Relaxed point defects in AgHgGaS3 (Cm)

Each is one defect in a periodic cell, named by the atoms that it adds and removes. Nearby atoms may have rearranged, and its site needn't be the most stable one. Unless it was free, the lattice is the bulk crystal's, which may come from another functional.

One Ag vacancy (Ag9Ga10Hg10S30), relaxed in r2SCAN:
59
Lattice="-4.1169 9.7234 -5.3009 0 19.4469 0 5.098 0 -10.6756" pbc="T T T"
S 1.895 9.723 -13.702
S 1.998 13.595 -13.656
S 2.041 17.496 -13.66
S 2.041 21.398 -13.66
S 1.998 25.299 -13.656
Ga 1.419 15.564 -12.467
Ga 1.419 23.33 -12.467
Ga 1.41 7.811 -12.443
Ga 1.41 11.636 -12.443
Ga 1.436 19.447 -12.446
S -0.817 11.679 -12.079
S -0.804 15.563 -12.092
S -0.785 19.447 -12.086
S -0.804 23.33 -12.092
S -0.817 27.215 -12.079
Ag -1.543 13.629 -10.638
Ag -1.489 17.508 -10.618
S 2.756 19.447 -10.612
Ag -1.489 21.386 -10.618
Ag -1.543 25.265 -10.638
S 2.601 3.895 -10.522
S 2.605 7.779 -10.507
S 2.605 11.668 -10.507
S 2.601 15.552 -10.522
Hg 2.04 5.822 -8.951
Hg 2.04 13.625 -8.951
Hg 2.179 17.603 -9.013
Hg 2.179 21.29 -9.013
Hg 2.043 9.723 -8.937
S -0.515 9.723 -8.315
S -0.537 13.614 -8.285
S -0.472 17.506 -8.291
S -0.472 21.388 -8.291
S -0.537 25.28 -8.285
Ga -1.157 7.787 -7.083
Ga -1.157 11.66 -7.083
Ga -1.13 15.581 -7.1
Ga -1.148 19.447 -7.12
Ga -1.13 23.313 -7.1
S -3.379 19.447 -6.823
S -3.354 15.532 -6.746
S -3.354 23.362 -6.746
S -3.34 11.468 -6.646
S -3.34 27.426 -6.646
Ag -4.049 13.506 -5.392
Ag 2.532 19.447 -5.352
Ag -4.049 25.388 -5.392
Ag -4.04 17.523 -5.333
Ag -4.04 21.371 -5.333
S 0.07 7.806 -5.16
S 0.07 11.641 -5.16
S -0.01 19.447 -5.151
S 0.024 3.888 -5.135
S 0.024 15.559 -5.135
Hg -0.527 5.878 -3.605
Hg -0.727 9.723 -3.623
Hg -0.527 13.569 -3.605
Hg -0.371 17.491 -3.503
Hg -0.371 21.403 -3.503
